Relaxed surfaces of IrIn3 (P42/mnm)

Miller indices refer to the conventional cell with roughly a = 7.0 Å, c = 7.2 Å. A slab's termination, or an adsorbate's site, needn't be the most stable one. Unless it was free, the lattice is the bulk crystal's, which may come from another functional.

A (111) slab with H added as an adsorbate (1 H, 24 In and 8 Ir atoms), relaxed in r2SCAN with the first 18 atoms held:
33
Lattice="9.9523 0 0 4.9762 8.8056 0 0 0 22.5508" pbc="T T F"
In 7.563 1.628 6.016
In 10.281 2.755 6.144
In 13.309 7.355 6.931
In 6.574 7.436 6.993
In 4.759 2.425 7.316
Ir 4.958 5.246 7.329
In 7.48 4.391 7.486
In 12.394 4.458 7.592
Ir 6.517 0.192 8.011
In 9.907 6.744 7.998
Ir 3.427 0.19 8.144
Ir 9.928 4.105 8.677
In 1.544 1.77 9.13
In 8.338 1.789 9.202
In 5.003 5.42 9.879
In 12.419 7.603 9.999
In 7.443 7.565 10.052
In 5.003 0.943 10.172
In 8.344 4.567 10.841
In 11.498 4.59 10.91
Ir 9.938 2.249 11.379
Ir 13.37 6.167 11.905
Ir 6.536 6.161 12.046
In 4.936 8.41 12.067
In 2.457 1.887 12.411
In 7.508 1.973 12.575
In 4.785 3.958 12.73
Ir 4.975 1.154 12.85
In 11.55 7.722 13.066
In 8.364 7.802 13.113
In 10.366 3.662 13.923
In 7.645 4.744 14.02
H 5.016 1.341 14.453

A (111) slab with H added as an adsorbate (1 H, 24 In and 8 Ir atoms), relaxed in r2SCAN with the first 18 atoms held:
33
Lattice="9.9523 0 0 4.9762 8.8056 0 0 0 22.5508" pbc="T T F"
In 7.563 1.628 6.016
In 10.281 2.755 6.144
In 13.309 7.355 6.931
In 6.574 7.436 6.993
In 4.759 2.425 7.316
Ir 4.958 5.246 7.329
In 7.48 4.391 7.486
In 12.394 4.458 7.592
Ir 6.517 0.192 8.011
In 9.907 6.744 7.998
Ir 3.427 0.19 8.144
Ir 9.928 4.105 8.677
In 1.544 1.77 9.13
In 8.338 1.789 9.202
In 5.003 5.42 9.879
In 12.419 7.603 9.999
In 7.443 7.565 10.052
In 5.003 0.943 10.172
In 8.347 4.605 10.819
In 11.504 4.623 10.823
Ir 9.939 2.32 11.292
In 4.958 8.534 11.914
Ir 13.394 6.197 12.002
Ir 6.489 6.193 12.063
In 2.385 2.059 12.618
Ir 4.973 1.205 12.718
In 7.57 2.045 12.695
In 4.968 3.897 12.697
H 4.947 6.345 13.012
In 8.324 7.913 13.096
In 11.54 7.88 13.06
In 8.385 4.832 13.834
In 11.551 4.785 13.868

A (111) slab with S added as an adsorbate (24 In, 8 Ir and 1 S atoms), relaxed in r2SCAN with the first 18 atoms held:
33
Lattice="9.9523 0 0 4.9762 8.8056 0 0 0 22.5508" pbc="T T F"
In 7.563 1.628 6.016
In 10.281 2.755 6.144
In 13.309 7.355 6.931
In 6.574 7.436 6.993
In 4.759 2.425 7.316
Ir 4.958 5.246 7.329
In 7.48 4.391 7.486
In 12.394 4.458 7.592
Ir 6.517 0.192 8.011
In 9.907 6.744 7.998
Ir 3.427 0.19 8.144
Ir 9.928 4.105 8.677
In 1.544 1.77 9.13
In 8.338 1.789 9.202
In 5.003 5.42 9.879
In 12.419 7.603 9.999
In 7.443 7.565 10.052
In 5.003 0.943 10.172
In 8.36 4.59 10.889
In 11.496 4.588 11.061
Ir 9.939 2.284 11.318
Ir 13.445 6.215 11.882
Ir 6.458 6.192 12.016
In 4.953 8.479 12.03
In 2.408 1.927 12.518
In 7.509 1.987 12.562
Ir 4.963 1.195 12.703
In 4.797 3.951 12.706
In 11.558 7.775 13.039
In 8.38 7.801 13.098
In 7.612 4.808 14.019
In 10.174 3.208 14.344
S 10.03 6.091 14.274

A (111) slab with S added as an adsorbate (24 In, 8 Ir and 1 S atoms), relaxed in r2SCAN with the first 18 atoms held:
33
Lattice="9.9523 0 0 4.9762 8.8056 0 0 0 22.5508" pbc="T T F"
In 7.563 1.628 6.016
In 10.281 2.755 6.144
In 13.309 7.355 6.931
In 6.574 7.436 6.993
In 4.759 2.425 7.316
Ir 4.958 5.246 7.329
In 7.48 4.391 7.486
In 12.394 4.458 7.592
Ir 6.517 0.192 8.011
In 9.907 6.744 7.998
Ir 3.427 0.19 8.144
Ir 9.928 4.105 8.677
In 1.544 1.77 9.13
In 8.338 1.789 9.202
In 5.003 5.42 9.879
In 12.419 7.603 9.999
In 7.443 7.565 10.052
In 5.003 0.943 10.172
In 8.319 4.598 10.858
In 11.518 4.594 10.934
Ir 9.946 2.276 11.423
Ir 13.422 6.178 11.866
Ir 6.477 6.171 12.029
In 4.939 8.422 12.072
In 2.424 1.831 12.487
In 7.424 1.904 12.469
Ir 4.936 1.122 12.712
In 4.737 3.893 12.664
In 11.592 7.742 13.083
In 8.418 7.716 13.156
In 9.849 3.597 13.801
In 7.259 4.902 14.237
S 10.158 6.102 14.442

A (111) slab (24 In and 8 Ir atoms), relaxed in r2SCAN with the first 18 atoms held:
32
Lattice="9.9523 0 0 4.9762 8.8056 0 0 0 22.5508" pbc="T T F"
In 7.563 1.628 6.016
In 10.281 2.755 6.144
In 13.309 7.355 6.931
In 6.574 7.436 6.993
In 4.759 2.425 7.316
Ir 4.958 5.246 7.329
In 7.48 4.391 7.486
In 12.394 4.458 7.592
Ir 6.517 0.192 8.011
In 9.907 6.744 7.998
Ir 3.427 0.19 8.144
Ir 9.928 4.105 8.677
In 1.544 1.77 9.13
In 8.338 1.789 9.202
In 5.003 5.42 9.879
In 12.419 7.603 9.999
In 7.443 7.565 10.052
In 5.003 0.943 10.172
In 8.339 4.563 10.796
In 11.514 4.578 10.803
Ir 9.944 2.259 11.302
Ir 6.559 6.166 12.035
Ir 13.341 6.177 11.965
In 4.965 8.441 12.055
In 2.388 2.063 12.603
In 7.559 2.077 12.648
Ir 4.975 1.253 12.721
In 4.965 4.002 12.771
In 11.564 7.935 13.031
In 8.329 7.947 13.064
In 8.396 4.881 13.802
In 11.603 4.86 13.829

A (111) slab (24 In and 8 Ir atoms), relaxed in r2SCAN with the first 18 atoms held:
32
Lattice="9.9523 0 0 4.9762 8.8056 0 0 0 22.5508" pbc="T T F"
In 7.563 1.628 6.016
In 10.281 2.755 6.144
In 13.309 7.355 6.931
In 6.574 7.436 6.993
In 4.759 2.425 7.316
Ir 4.958 5.246 7.329
In 7.48 4.391 7.486
In 12.394 4.458 7.592
Ir 6.517 0.192 8.011
In 9.907 6.744 7.998
Ir 3.427 0.19 8.144
Ir 9.928 4.105 8.677
In 1.544 1.77 9.13
In 8.338 1.789 9.202
In 5.003 5.42 9.879
In 12.419 7.603 9.999
In 7.443 7.565 10.052
In 5.003 0.943 10.172
In 8.336 4.572 10.845
In 11.502 4.591 10.917
Ir 9.928 2.26 11.373
Ir 13.383 6.175 11.904
Ir 6.517 6.169 12.039
In 4.933 8.425 12.054
In 2.444 1.905 12.454
In 7.478 1.97 12.557
Ir 4.96 1.116 12.721
In 4.753 3.94 12.74
In 11.554 7.734 13.057
In 8.332 7.813 13.113
In 10.273 3.599 13.895
In 7.557 4.723 14.03
